Relaxed crystal structures

CsIn4Br5 (I4/mmm), relaxed in HSEsol:
{"group": "I4/mmm", "cell": {"a": 4.745, "c": 33.395}, "sites": [["Cs", "2a", 0, 0, 0], ["In", "4e", 0, 0, 0.2012], ["In", "4e", 0, 0, 0.3966], ["Br", "2b", 0, 0, 0.5], ["Br", "4e", 0, 0, 0.1085], ["Br", "4e", 0, 0, 0.3041]]}

Cs2AgGaBr6 (Fm-3m), relaxed in HSEsol:
{"group": "Fm-3m", "cell": {"a": 10.696}, "sites": [["Cs", "8c", 0.25, 0.25, 0.25], ["Ag", "4b", 0.5, 0.5, 0.5], ["Ga", "4a", 0, 0, 0], ["Br", "24e", 0.2371, 0, 0]]}

Cs2AgInBr6 (P4/mmm), relaxed in HSEsol:
{"group": "P4/mmm", "cell": {"a": 7.782, "c": 5.449}, "sites": [["Cs", "2e", 0, 0.5, 0.5], ["In", "1a", 0, 0, 0], ["Ag", "1c", 0.5, 0.5, 0], ["Br", "1b", 0, 0, 0.5], ["Br", "1d", 0.5, 0.5, 0.5], ["Br", "4j", 0.2382, 0.2382, 0]]}

Cs2AgGaBr6 (P4/mmm), relaxed in HSEsol:
{"group": "P4/mmm", "cell": {"a": 7.631, "c": 5.322}, "sites": [["Cs", "2e", 0, 0.5, 0.5], ["Ga", "1a", 0, 0, 0], ["Ag", "1c", 0.5, 0.5, 0], ["Br", "1b", 0, 0, 0.5], ["Br", "1d", 0.5, 0.5, 0.5], ["Br", "4j", 0.2297, 0.2297, 0]]}

Cs2AgInBr6 (P4/mmm), relaxed in HSEsol:
{"group": "P4/mmm", "cell": {"a": 5.464, "c": 11.109}, "sites": [["Cs", "2h", 0.5, 0.5, 0.2789], ["In", "1a", 0, 0, 0], ["Ag", "1b", 0, 0, 0.5], ["Br", "2f", 0, 0.5, 0], ["Br", "2e", 0, 0.5, 0.5], ["Br", "2g", 0, 0, 0.2317]]}

Cs2CuInBr6 (P4/mmm), relaxed in HSEsol:
{"group": "P4/mmm", "cell": {"a": 7.543, "c": 5.402}, "sites": [["Cs", "2e", 0, 0.5, 0.5], ["In", "1a", 0, 0, 0], ["Cu", "1c", 0.5, 0.5, 0], ["Br", "1b", 0, 0, 0.5], ["Br", "1d", 0.5, 0.5, 0.5], ["Br", "4j", 0.2474, 0.2474, 0]]}

Cs2AgGaBr6 (I-42m), relaxed in HSEsol:
{"group": "I-42m", "cell": {"a": 7.437, "c": 14.691}, "sites": [["Cs", "4d", 0, 0.5, 0.25], ["Ga", "2a", 0, 0, 0], ["Ag", "2b", 0, 0, 0.5], ["Br", "4e", 0, 0, 0.3297], ["Br", "8i", 0.1863, 0.1863, 0.0845]]}

Cs2AgGaBr6 (P-3m1), relaxed in HSEsol:
{"group": "P-3m1", "cell": {"a": 7.509, "c": 6.818}, "sites": [["Cs", "2d", "1/3", "2/3", 0.7797], ["Ga", "1a", 0, 0, 0], ["Ag", "1b", 0, 0, 0.5], ["Br", "6i", 0.1588, 0.8412, 0.2161]]}

Cs2AgInBr6 (P-3m1), relaxed in HSEsol:
{"group": "P-3m1", "cell": {"a": 7.617, "c": 6.804}, "sites": [["Cs", "2d", "1/3", "2/3", 0.7752], ["In", "1a", 0, 0, 0], ["Ag", "1b", 0, 0, 0.5], ["Br", "6i", 0.1645, 0.8355, 0.229]]}

Cs2AgInBr6 (I-42m), relaxed in HSEsol:
{"group": "I-42m", "cell": {"a": 7.68, "c": 14.468}, "sites": [["Cs", "4d", 0, 0.5, 0.25], ["In", "2a", 0, 0, 0], ["Ag", "2b", 0, 0, 0.5], ["Br", "4e", 0, 0, 0.3272], ["Br", "8i", 0.1979, 0.1979, 0.0876]]}
